Relaxed structures from a DFT study of interstitial N at the coincidence interface of B20 CoSi(001) with bcc Ta(110)

They can include metastable forms and reference structures, such as a clean host or a free molecule. Learned potentials proposed many of the starting structures, and made any amorphous part.

A periodic cell (Co72NSi72Ta60), relaxed in r2SCAN with the first 39 atoms held:
205
Lattice="8.7644 0 0 -4.3822 13.1466 0 -0.8282 -0.6811 22.8936" pbc="T T T"
Ta 6.814 1.23 19.333
Ta 3.39 11.872 19.344
Ta 4.036 1.223 19.433
Ta 3.067 3.836 19.439
Ta -1.591 9.248 19.395
Ta 0.177 3.867 19.543
Ta 2.211 6.533 19.49
Ta -0.606 6.578 19.518
Ta 4.35 9.303 19.473
Ta -2.513 11.923 19.539
Ta 1.364 9.167 19.638
Ta 0.454 11.748 19.551
Ta 1.081 1.313 19.651
Ta 6.048 3.891 19.733
Ta 5.11 6.6 19.804
Co 3.717 -0.098 21.542
Co -0.499 -0.012 21.451
Si -1.279 2.252 21.52
Si 2.817 10.682 21.502
Si -1.36 10.786 21.539
Si 2.891 2.192 21.569
Co 3.928 4.419 21.622
Co 3.657 8.494 21.63
Co -0.564 8.584 21.593
Co -0.596 4.449 21.699
Si 6.008 -0.083 21.807
Si -1.608 6.481 21.771
Si 2.978 6.429 21.852
Si -2.849 8.643 21.866
Si 1.578 -0.127 22.225
Co 5.139 2.089 22.169
Si 1.641 4.307 22.166
Co -3.723 10.828 22.197
Co 0.769 2.182 22.435
Si 5.997 4.259 22.443
Co 0.708 6.452 22.447
Si 1.542 8.58 22.363
Co 0.722 10.879 22.38
Co 5.092 6.525 22.614
Co 8.109 1.853 0.706
Co -0.679 10.579 0.744
Si -4.161 12.859 0.733
Co 3.763 1.869 0.765
Co 3.747 10.612 0.786
Si 0.236 12.845 0.822
Si 0.242 4.093 0.909
Si 4.657 4.059 0.858
Co 3.738 6.162 0.941
Si 0.208 8.458 0.901
Co -0.649 6.242 0.953
Si 4.611 8.472 0.975
Si 5.999 1.872 1.548
Si 1.602 1.886 1.617
Si -2.792 10.651 1.573
Si 1.585 10.662 1.63
Co -1.926 12.791 1.641
Co 6.845 4.011 1.745
Si 1.595 6.252 1.712
Co 2.493 12.795 1.681
Co 2.498 4.013 1.754
Si 5.982 6.262 1.78
Co -1.898 8.415 1.812
Co 2.453 8.405 1.758
Co 0.282 0.577 2.929
Co 4.668 0.581 2.944
Si -0.584 2.697 3.028
Si 3.808 2.702 3.043
Co 0.278 9.353 3.007
Co 4.664 9.357 3.026
Si -0.603 11.488 2.987
Si 3.795 11.497 3.002
Co 0.287 4.934 3.055
Co 4.669 4.92 3.051
Si -0.589 7.096 3.123
Si 3.781 7.085 3.105
Si 2.428 0.535 3.807
Si 6.814 0.54 3.811
Co 1.552 2.757 3.909
Co 5.939 2.755 3.911
Si 2.432 4.884 3.903
Si 6.814 4.879 3.911
Si -1.969 9.293 3.876
Si 2.412 9.287 3.861
Co -2.833 11.546 3.862
Co 1.541 11.543 3.866
Co 1.554 7.126 3.955
Co 5.926 7.126 3.969
Co -0.635 10.623 5.141
Co 3.738 10.623 5.138
Co 3.742 1.849 5.187
Co -0.633 1.854 5.188
Co -0.64 6.207 5.237
Co 3.742 6.207 5.238
Si 0.227 8.456 5.242
Si 4.606 8.461 5.24
Si -4.145 12.868 5.19
Si 0.241 12.875 5.19
Si 0.243 4.073 5.287
Si 4.62 4.066 5.29
Si -2.783 10.658 5.978
Si 1.6 10.656 5.991
Co -1.907 12.835 6.044
Co 2.48 12.817 6.039
Si 1.608 1.909 6.062
Si 5.992 1.902 6.052
Si 1.607 6.26 6.102
Si 5.985 6.26 6.114
Co -1.906 8.385 6.099
Co 2.477 8.406 6.088
Co 2.474 4.024 6.166
Co 6.86 4.036 6.156
Co 0.292 0.584 7.343
Co 0.298 9.33 7.335
Co 4.672 9.355 7.32
Si -0.578 11.506 7.321
Co 4.651 0.596 7.358
Co 0.289 4.961 7.442
Co 4.682 4.954 7.438
Si 3.777 11.468 7.377
Si -0.565 2.741 7.489
Si 3.773 2.716 7.522
Si -0.602 7.07 7.524
Si 3.818 7.121 7.481
Co -2.833 11.526 8.131
Si 2.442 0.539 8.221
Si 6.815 0.523 8.18
Si -1.967 9.266 8.171
Si 2.458 9.293 8.183
Co 1.559 11.544 8.153
Co 5.934 2.739 8.299
Si -1.929 4.912 8.327
Si 2.417 4.902 8.325
Co 1.564 7.139 8.311
Co 1.544 2.767 8.393
Co 5.931 7.172 8.372
Co -0.644 10.616 9.387
Co -0.623 1.775 9.581
Co 3.774 6.236 9.613
Co 3.754 10.553 9.579
Si -4.143 12.764 9.556
Co 3.73 1.794 9.731
Si 0.223 8.458 9.667
Si 0.247 12.823 9.673
Si 4.619 4.034 9.761
Co -0.596 6.168 9.809
Si 0.279 4.013 10.122
Si 4.634 8.449 10.193
Si -2.767 10.594 10.158
Si 1.438 10.603 10.18
Co -1.957 12.63 10.293
Co 2.499 12.674 10.329
Si 6.029 1.747 10.373
Co 2.366 8.541 10.368
Si 1.505 1.644 10.46
Co 2.539 4.032 10.54
Co 6.756 3.961 10.45
Si 5.938 6.229 10.464
Si 1.721 6.342 10.486
Co -1.853 8.509 10.451
Ta -0.797 10.307 12.207
Ta 0.136 -0.073 12.268
Ta 4.144 5.269 12.345
Ta -0.764 2.555 12.383
Ta 0.308 7.784 12.368
Ta 3.115 0.059 12.483
Ta 6.073 0.23 12.512
Ta 4.975 2.774 12.476
Ta 3.189 7.794 12.531
Ta -3.625 10.321 12.482
Ta 2.262 10.541 12.508
Ta -1.635 5.184 12.575
Ta 1.152 5.179 12.642
Ta -2.677 7.752 12.645
Ta 2.148 2.69 12.658
N 0.423 11.849 12.682
Ta 1.086 1.272 14.799
Ta 1.309 9.13 14.81
Ta -1.59 9.179 14.83
Ta 4.224 9.173 14.849
Ta -2.484 11.797 14.768
Ta 0.434 11.761 14.768
Ta 3.397 11.833 14.782
Ta 4.019 1.334 14.859
Ta 6.955 1.354 14.868
Ta 0.171 3.909 14.903
Ta 6.034 3.942 14.906
Ta 3.152 3.967 14.91
Ta 2.198 6.548 14.921
Ta 5.114 6.526 14.912
Ta -0.695 6.559 14.886
Ta 2.959 -0.055 17.127
Ta 0.07 0.002 17.112
Ta 5.847 -0.035 17.102
Ta -3.463 10.506 17.135
Ta -0.56 10.496 17.129
Ta -0.845 2.603 17.162
Ta 2.071 2.575 17.181
Ta 5.016 2.646 17.22
Ta 1.193 5.248 17.201
Ta -2.621 7.837 17.22
Ta 0.315 7.892 17.206
Ta 3.238 7.879 17.21
Ta 2.343 10.476 17.151
Ta -1.717 5.22 17.27
Ta 4.154 5.286 17.273

A periodic cell (Co72NSi72Ta60), relaxed in r2SCAN with the first 39 atoms held:
205
Lattice="8.7644 0 0 -4.3822 13.1466 0 -0.8282 -0.6811 22.8936" pbc="T T T"
Ta 6.814 1.23 19.333
Ta 3.39 11.872 19.344
Ta 4.036 1.223 19.433
Ta 3.067 3.836 19.439
Ta -1.591 9.248 19.395
Ta 0.177 3.867 19.543
Ta 2.211 6.533 19.49
Ta -0.606 6.578 19.518
Ta 4.35 9.303 19.473
Ta -2.513 11.923 19.539
Ta 1.364 9.167 19.638
Ta 0.454 11.748 19.551
Ta 1.081 1.313 19.651
Ta 6.048 3.891 19.733
Ta 5.11 6.6 19.804
Co 3.717 -0.098 21.542
Co -0.499 -0.012 21.451
Si -1.279 2.252 21.52
Si 2.817 10.682 21.502
Si -1.36 10.786 21.539
Si 2.891 2.192 21.569
Co 3.928 4.419 21.622
Co 3.657 8.494 21.63
Co -0.564 8.584 21.593
Co -0.596 4.449 21.699
Si 6.008 -0.083 21.807
Si -1.608 6.481 21.771
Si 2.978 6.429 21.852
Si -2.849 8.643 21.866
Si 1.578 -0.127 22.225
Co 5.139 2.089 22.169
Si 1.641 4.307 22.166
Co -3.723 10.828 22.197
Co 0.769 2.182 22.435
Si 5.997 4.259 22.443
Co 0.708 6.452 22.447
Si 1.542 8.58 22.363
Co 0.722 10.879 22.38
Co 5.092 6.525 22.614
Co 8.105 1.854 0.708
Co -0.684 10.579 0.746
Si -4.165 12.859 0.734
Co 3.759 1.87 0.766
Co 3.742 10.612 0.789
Si 0.232 12.844 0.823
Si 0.238 4.093 0.911
Si 4.653 4.06 0.86
Co 3.733 6.164 0.943
Si 0.204 8.458 0.904
Co -0.654 6.244 0.956
Si 4.607 8.473 0.978
Si 1.596 1.887 1.619
Si 5.994 1.872 1.551
Si -2.798 10.652 1.577
Si 1.58 10.662 1.634
Co -1.931 12.791 1.644
Co 6.84 4.013 1.748
Si 1.59 6.254 1.715
Co 2.487 12.794 1.685
Co 2.493 4.014 1.756
Si 5.976 6.264 1.784
Co -1.904 8.416 1.817
Co 2.448 8.406 1.763
Co 0.274 0.577 2.932
Co 4.66 0.581 2.946
Si -0.593 2.697 3.031
Si 3.8 2.704 3.046
Co 0.27 9.354 3.012
Co 4.655 9.358 3.034
Si -0.611 11.488 2.993
Si 3.786 11.496 3.009
Co 0.279 4.937 3.057
Co 4.66 4.923 3.055
Si -0.597 7.098 3.127
Si 3.774 7.087 3.112
Si 2.418 0.536 3.81
Si 6.803 0.54 3.816
Co 1.541 2.759 3.911
Co 5.929 2.757 3.915
Si 2.424 4.886 3.908
Si 6.804 4.882 3.915
Si -1.977 9.293 3.884
Si 2.401 9.29 3.87
Co -2.842 11.547 3.87
Co 1.531 11.543 3.875
Co 1.546 7.129 3.962
Co 5.917 7.13 3.978
Co 3.724 10.623 5.149
Co -0.649 1.855 5.191
Co 3.727 1.852 5.187
Co -0.655 6.211 5.243
Co 3.733 6.212 5.249
Co -0.646 10.624 5.15
Si -4.159 12.869 5.196
Si 0.227 12.878 5.196
Si 0.231 4.075 5.287
Si 4.608 4.069 5.296
Si 0.214 8.457 5.251
Si 4.596 8.464 5.254
Si -2.794 10.657 5.985
Si 1.584 10.663 6.01
Co -1.918 12.839 6.048
Si 1.595 1.913 6.066
Si 5.976 1.904 6.056
Si 1.597 6.263 6.106
Si 5.972 6.264 6.128
Co -1.92 8.387 6.118
Co 2.465 8.41 6.101
Co 2.462 12.816 6.051
Co 2.463 4.025 6.171
Co 6.846 4.039 6.159
Co 0.271 0.595 7.342
Co 0.281 9.331 7.346
Co 4.661 9.359 7.34
Si -0.585 11.517 7.333
Co 4.635 0.604 7.356
Co 0.275 4.965 7.433
Co 4.669 4.953 7.446
Si 3.752 11.472 7.386
Si -0.58 2.749 7.489
Si 3.753 2.711 7.535
Si -0.621 7.06 7.534
Si 3.809 7.127 7.5
Co -2.847 11.534 8.117
Si 2.434 0.544 8.227
Si 6.784 0.53 8.191
Si -1.976 9.266 8.204
Si 2.439 9.302 8.19
Co 1.525 11.571 8.198
Co 5.909 2.729 8.306
Si -1.936 4.906 8.335
Si 2.397 4.904 8.332
Co 1.546 7.131 8.318
Co 1.529 2.773 8.397
Co 5.922 7.181 8.409
Co -0.648 10.632 9.4
Si -4.165 12.791 9.52
Co -0.644 1.792 9.573
Co 3.755 6.231 9.622
Si 0.205 8.46 9.639
Co 3.731 10.571 9.589
Co 3.712 1.772 9.766
Si 4.596 4.021 9.758
Co -0.614 6.149 9.843
Si 0.218 12.788 9.908
Si -2.808 10.633 10.132
Si 0.257 3.995 10.212
Si 4.629 8.463 10.243
Si 1.455 10.601 10.216
Co 2.36 8.532 10.347
Co -2.023 12.646 10.287
Co 2.517 12.687 10.349
Si 6.023 1.716 10.396
Co 6.727 3.922 10.443
Si 1.465 1.652 10.457
Co 2.522 4.035 10.538
Si 5.915 6.174 10.459
Si 1.702 6.357 10.512
Co -1.849 8.607 10.537
Ta -0.4 10.783 12.141
Ta 0.088 -0.157 12.252
Ta 4.103 5.223 12.346
Ta -0.813 2.482 12.395
Ta 0.29 7.891 12.361
Ta 5.882 0.061 12.508
Ta 3.013 0.179 12.467
Ta 4.957 2.729 12.487
Ta 3.186 7.767 12.533
N -1.502 9.121 12.526
Ta -3.407 10.293 12.533
Ta 2.505 10.465 12.458
Ta -1.626 5.112 12.562
Ta 2.09 2.712 12.654
Ta 1.121 5.194 12.656
Ta -2.786 7.548 12.671
Ta -1.506 9.191 14.749
Ta 1.058 1.262 14.796
Ta 4.017 1.298 14.837
Ta 6.914 1.295 14.818
Ta 1.393 9.161 14.791
Ta -2.422 11.817 14.773
Ta 0.497 11.784 14.764
Ta 3.435 11.808 14.751
Ta 0.147 3.885 14.906
Ta 6.023 3.901 14.9
Ta 3.132 3.952 14.91
Ta -0.701 6.53 14.891
Ta 2.183 6.543 14.929
Ta 4.284 9.152 14.858
Ta 5.093 6.467 14.977
Ta 2.964 -0.054 17.122
Ta 0.077 -0.014 17.108
Ta 5.855 -0.044 17.084
Ta -3.424 10.501 17.131
Ta -0.516 10.515 17.104
Ta 2.378 10.477 17.137
Ta -0.854 2.582 17.153
Ta 2.06 2.567 17.181
Ta 5.008 2.627 17.212
Ta 1.183 5.244 17.203
Ta -2.597 7.835 17.22
Ta 0.328 7.904 17.198
Ta 3.252 7.877 17.211
Ta -1.72 5.207 17.272
Ta 4.147 5.268 17.285

A periodic cell (Co72NSi72Ta60), relaxed in r2SCAN with the first 39 atoms held:
205
Lattice="8.7644 0 0 -4.3822 13.1466 0 -0.8282 -0.6811 22.8936" pbc="T T T"
Ta 6.814 1.23 19.333
Ta 3.39 11.872 19.344
Ta 4.036 1.223 19.433
Ta 3.067 3.836 19.439
Ta -1.591 9.248 19.395
Ta 0.177 3.867 19.543
Ta 2.211 6.533 19.49
Ta -0.606 6.578 19.518
Ta 4.35 9.303 19.473
Ta -2.513 11.923 19.539
Ta 1.364 9.167 19.638
Ta 0.454 11.748 19.551
Ta 1.081 1.313 19.651
Ta 6.048 3.891 19.733
Ta 5.11 6.6 19.804
Co 3.717 -0.098 21.542
Co -0.499 -0.012 21.451
Si -1.279 2.252 21.52
Si 2.817 10.682 21.502
Si -1.36 10.786 21.539
Si 2.891 2.192 21.569
Co 3.928 4.419 21.622
Co 3.657 8.494 21.63
Co -0.564 8.584 21.593
Co -0.596 4.449 21.699
Si 6.008 -0.083 21.807
Si -1.608 6.481 21.771
Si 2.978 6.429 21.852
Si -2.849 8.643 21.866
Si 1.578 -0.127 22.225
Co 5.139 2.089 22.169
Si 1.641 4.307 22.166
Co -3.723 10.828 22.197
Co 0.769 2.182 22.435
Si 5.997 4.259 22.443
Co 0.708 6.452 22.447
Si 1.542 8.58 22.363
Co 0.722 10.879 22.38
Co 5.092 6.525 22.614
Co 8.106 1.855 0.707
Co -0.683 10.58 0.746
Si -4.165 12.86 0.734
Co 3.76 1.871 0.766
Co 3.742 10.614 0.788
Si 0.233 12.845 0.822
Si 0.239 4.094 0.911
Si 4.654 4.061 0.859
Co 3.733 6.165 0.942
Si 0.204 8.46 0.903
Co -0.653 6.245 0.955
Si 4.608 8.474 0.976
Si 5.995 1.874 1.55
Si 1.597 1.888 1.619
Si -2.797 10.653 1.576
Si 1.581 10.664 1.633
Co -1.93 12.793 1.643
Co 6.841 4.014 1.747
Si 1.591 6.256 1.714
Co 2.488 12.797 1.684
Co 2.494 4.016 1.755
Si 5.978 6.266 1.782
Co -1.903 8.418 1.814
Co 2.449 8.409 1.761
Co 0.274 0.579 2.93
Co 4.663 0.584 2.945
Si -0.591 2.7 3.03
Si 3.802 2.706 3.044
Co 0.272 9.358 3.01
Co 4.656 9.362 3.031
Si -0.61 11.492 2.991
Si 3.786 11.499 3.007
Co 0.28 4.939 3.055
Co 4.662 4.926 3.052
Si -0.595 7.102 3.125
Si 3.775 7.09 3.109
Si 2.42 0.54 3.807
Si 6.805 0.543 3.816
Co 1.543 2.764 3.907
Co 5.932 2.76 3.914
Si 2.425 4.891 3.905
Si 6.807 4.885 3.913
Si -1.975 9.298 3.88
Si 2.402 9.293 3.869
Co -2.842 11.55 3.866
Co 1.533 11.547 3.875
Co 1.547 7.134 3.959
Co 5.917 7.133 3.974
Co -0.643 10.629 5.147
Co 3.722 10.626 5.149
Co -0.647 1.859 5.19
Co 3.731 1.858 5.186
Co -0.651 6.216 5.239
Co 3.734 6.216 5.243
Si 0.219 8.463 5.248
Si 4.596 8.468 5.25
Si -4.16 12.87 5.194
Si 0.231 12.882 5.194
Si 0.232 4.081 5.287
Si 4.612 4.075 5.292
Si -2.794 10.658 5.976
Si 1.586 10.669 6.014
Co -1.915 12.844 6.036
Si 1.594 1.922 6.058
Si 5.982 1.909 6.057
Si 1.598 6.272 6.105
Si 5.977 6.267 6.119
Co -1.915 8.39 6.104
Co 2.466 8.418 6.105
Co 2.463 12.817 6.056
Co 2.465 4.035 6.166
Co 6.849 4.043 6.16
Co 0.272 0.597 7.336
Co 0.287 9.339 7.343
Co 4.654 9.362 7.337
Si -0.584 11.523 7.332
Co 4.646 0.609 7.356
Co 0.276 4.974 7.433
Co 4.674 4.966 7.442
Si 3.746 11.471 7.398
Si 3.767 2.729 7.52
Si -0.579 2.753 7.493
Si -0.614 7.072 7.535
Si 3.808 7.132 7.49
Co -2.852 11.527 8.097
Si 6.795 0.529 8.201
Si 2.433 0.574 8.18
Si -1.97 9.272 8.171
Si 2.432 9.317 8.209
Co 1.528 11.567 8.219
Co 5.918 2.735 8.31
Si -1.932 4.911 8.341
Si 2.403 4.917 8.325
Co 1.551 7.146 8.319
Co 1.532 2.791 8.386
Co 5.927 7.178 8.387
Co -0.661 10.627 9.39
Si -4.144 12.786 9.523
Co -0.633 1.792 9.578
Co 3.769 6.248 9.623
Co 3.726 10.566 9.614
Co 3.736 1.805 9.723
Si 0.214 8.476 9.663
Si 4.603 4.039 9.752
Si 0.251 12.82 9.836
Co -0.613 6.167 9.855
Si -2.787 10.601 10.115
Si 0.258 3.996 10.22
Si 4.634 8.438 10.153
Co -1.971 12.687 10.164
Si 1.389 10.63 10.297
Si 1.494 1.665 10.434
Si 6.033 1.718 10.413
Co 2.349 8.55 10.374
Co 2.544 12.691 10.374
Co 6.726 3.934 10.457
Co 2.527 4.057 10.53
Si 5.924 6.208 10.469
Si 1.713 6.355 10.489
Co -1.843 8.542 10.474
Ta 0.181 -0.196 12.25
Ta -0.719 10.542 12.223
Ta 3.14 0.292 12.345
Ta -0.801 2.502 12.406
Ta 4.145 5.231 12.356
Ta 0.318 7.832 12.371
Ta -3.631 10.126 12.43
Ta 5.897 0.007 12.508
Ta 4.979 2.735 12.5
Ta 3.22 7.748 12.524
Ta 2.41 10.458 12.533
Ta 2.086 2.735 12.643
Ta -1.632 5.137 12.573
Ta 1.132 5.216 12.649
Ta -2.599 7.687 12.64
N -2.419 11.8 12.681
Ta -2.447 11.782 14.743
Ta 1.078 1.286 14.811
Ta 4.026 1.295 14.838
Ta 6.927 1.294 14.811
Ta 1.334 9.132 14.8
Ta -1.551 9.155 14.827
Ta 0.479 11.765 14.772
Ta 3.402 11.791 14.783
Ta 0.164 3.892 14.904
Ta 3.15 3.947 14.913
Ta 6.034 3.908 14.912
Ta -0.685 6.539 14.885
Ta 2.207 6.542 14.929
Ta 5.129 6.498 14.911
Ta 4.257 9.135 14.871
Ta 0.082 -0.021 17.108
Ta 2.969 -0.039 17.134
Ta 5.854 -0.044 17.081
Ta -0.543 10.514 17.11
Ta -0.843 2.58 17.15
Ta 2.072 2.57 17.181
Ta 5.015 2.63 17.22
Ta 1.196 5.241 17.203
Ta -2.612 7.82 17.214
Ta 0.327 7.895 17.199
Ta 3.247 7.864 17.221
Ta -3.45 10.485 17.155
Ta 2.359 10.462 17.152
Ta -1.712 5.201 17.276
Ta 4.159 5.271 17.271

A periodic cell (Co72NSi72Ta60), relaxed in r2SCAN with the first 39 atoms held:
205
Lattice="8.7644 0 0 -4.3822 13.1466 0 -0.8282 -0.6811 22.8936" pbc="T T T"
Ta 6.814 1.23 19.333
Ta 3.39 11.872 19.344
Ta 4.036 1.223 19.433
Ta 3.067 3.836 19.439
Ta -1.591 9.248 19.395
Ta 0.177 3.867 19.543
Ta 2.211 6.533 19.49
Ta -0.606 6.578 19.518
Ta 4.35 9.303 19.473
Ta -2.513 11.923 19.539
Ta 1.364 9.167 19.638
Ta 0.454 11.748 19.551
Ta 1.081 1.313 19.651
Ta 6.048 3.891 19.733
Ta 5.11 6.6 19.804
Co 3.717 -0.098 21.542
Co -0.499 -0.012 21.451
Si -1.279 2.252 21.52
Si 2.817 10.682 21.502
Si -1.36 10.786 21.539
Si 2.891 2.192 21.569
Co 3.928 4.419 21.622
Co 3.657 8.494 21.63
Co -0.564 8.584 21.593
Co -0.596 4.449 21.699
Si 6.008 -0.083 21.807
Si -1.608 6.481 21.771
Si 2.978 6.429 21.852
Si -2.849 8.643 21.866
Si 1.578 -0.127 22.225
Co 5.139 2.089 22.169
Si 1.641 4.307 22.166
Co -3.723 10.828 22.197
Co 0.769 2.182 22.435
Si 5.997 4.259 22.443
Co 0.708 6.452 22.447
Si 1.542 8.58 22.363
Co 0.722 10.879 22.38
Co 5.092 6.525 22.614
Co 8.106 1.852 0.706
Co -0.683 10.579 0.744
Si -4.164 12.858 0.733
Co 3.76 1.869 0.765
Co 3.743 10.612 0.787
Si 0.233 12.844 0.822
Si 0.238 4.092 0.91
Si 4.653 4.058 0.858
Co 3.734 6.162 0.94
Si 0.204 8.457 0.901
Co -0.653 6.242 0.954
Si 4.607 8.472 0.975
Si 5.995 1.871 1.549
Si 1.597 1.885 1.618
Si -2.797 10.651 1.574
Si 1.581 10.661 1.631
Co -1.93 12.791 1.641
Co 6.841 4.01 1.745
Si 1.59 6.251 1.712
Co 2.489 12.794 1.683
Co 2.494 4.012 1.753
Si 5.977 6.261 1.78
Co -1.903 8.415 1.811
Co 2.449 8.405 1.758
Co 0.275 0.576 2.929
Co 4.663 0.58 2.944
Si -0.591 2.695 3.029
Si 3.802 2.701 3.043
Co 4.662 4.92 3.05
Co 0.27 9.353 3.006
Co 4.656 9.357 3.026
Si -0.61 11.488 2.988
Si 3.788 11.496 3.005
Co 0.279 4.933 3.054
Si -0.597 7.095 3.122
Si 3.773 7.083 3.105
Si 2.421 0.534 3.807
Si 6.806 0.538 3.814
Co 1.542 2.756 3.908
Co 5.933 2.754 3.912
Si 2.424 4.882 3.902
Si 6.806 4.877 3.912
Si -1.977 9.292 3.876
Si 2.402 9.288 3.862
Co -2.841 11.546 3.864
Co 1.533 11.543 3.871
Co 1.545 7.124 3.953
Co 5.917 7.125 3.969
Co -0.646 10.623 5.141
Co 3.724 10.623 5.141
Co -0.644 1.851 5.19
Co 3.733 1.85 5.183
Co -0.654 6.205 5.236
Co 3.732 6.206 5.237
Si 0.215 8.455 5.238
Si 4.594 8.459 5.235
Si -4.155 12.867 5.195
Si 0.232 12.876 5.192
Si 0.231 4.07 5.287
Si 4.612 4.067 5.29
Si -2.792 10.659 5.978
Si 1.588 10.66 6.004
Co -1.916 12.835 6.042
Si 1.6 1.909 6.062
Si 5.983 1.903 6.055
Si 1.594 6.256 6.097
Si 5.972 6.259 6.116
Co -1.919 8.381 6.099
Co 2.464 8.402 6.083
Co 2.469 12.814 6.052
Co 2.467 4.024 6.163
Co 6.847 4.034 6.161
Co 0.282 0.589 7.346
Co 4.655 0.601 7.349
Co 0.283 9.325 7.326
Co 4.662 9.347 7.309
Si -0.581 11.517 7.323
Co 0.27 4.96 7.437
Co 4.671 4.957 7.442
Si 3.762 11.467 7.383
Si -0.58 2.739 7.495
Si 3.773 2.711 7.518
Si -0.621 7.066 7.522
Si 3.804 7.121 7.487
Co -2.845 11.523 8.126
Si 2.449 0.536 8.213
Si 6.803 0.527 8.196
Si -1.988 9.27 8.171
Si 2.435 9.284 8.174
Co 1.529 11.559 8.182
Co 5.921 2.725 8.318
Si -1.946 4.904 8.336
Si 2.406 4.905 8.316
Co 1.544 7.122 8.299
Co 1.54 2.778 8.369
Co 5.918 7.177 8.387
Co -0.661 10.613 9.367
Co 3.743 10.53 9.534
Co -0.612 1.791 9.594
Co 3.753 6.23 9.622
Si 0.204 8.459 9.648
Si -4.132 12.768 9.555
Co 3.762 1.78 9.714
Si 4.599 4.027 9.762
Co -0.63 6.17 9.813
Si 0.25 12.786 9.931
Si 0.25 4.024 10.131
Si 4.626 8.47 10.197
Si -2.769 10.608 10.176
Si 1.416 10.583 10.192
Co 2.349 8.504 10.337
Co -1.965 12.641 10.267
Co 2.534 12.673 10.282
Si 1.553 1.703 10.405
Si 6.056 1.694 10.42
Co 6.726 3.948 10.464
Co 2.511 4.016 10.534
Si 5.909 6.238 10.477
Si 1.691 6.334 10.482
Co -1.856 8.549 10.473
Ta -0.66 10.519 12.186
Ta 0.28 0.151 12.251
Ta 3.116 0.142 12.439
Ta -0.841 2.6 12.42
Ta 4.157 5.221 12.357
Ta 0.281 7.812 12.354
Ta 5.988 0.011 12.528
Ta 5.001 2.728 12.503
Ta 3.241 7.703 12.507
Ta 2.189 10.222 12.49
Ta -3.668 10.398 12.494
Ta -1.641 5.206 12.576
Ta -2.659 7.774 12.64
Ta 2.132 2.707 12.66
Ta 1.139 5.19 12.653
N 3.404 11.796 12.684
Ta -2.426 11.816 14.747
Ta 1.095 1.289 14.816
Ta 4.046 1.3 14.824
Ta 6.936 1.324 14.837
Ta 1.296 9.104 14.848
Ta -1.577 9.204 14.804
Ta 0.449 11.757 14.761
Ta 3.414 11.817 14.772
Ta 0.165 3.912 14.915
Ta 6.037 3.932 14.909
Ta 3.154 3.956 14.923
Ta 2.202 6.536 14.927
Ta 5.119 6.523 14.907
Ta -0.701 6.571 14.887
Ta 4.246 9.139 14.869
Ta 0.089 0.007 17.135
Ta 2.964 -0.048 17.116
Ta 5.859 -0.046 17.086
Ta -3.451 10.514 17.138
Ta -0.542 10.515 17.107
Ta -0.845 2.598 17.16
Ta 2.075 2.575 17.186
Ta 5.015 2.634 17.212
Ta 1.195 5.244 17.201
Ta -2.616 7.841 17.21
Ta 0.321 7.895 17.21
Ta 3.245 7.869 17.221
Ta 2.35 10.464 17.169
Ta -1.716 5.221 17.275
Ta 4.159 5.273 17.275
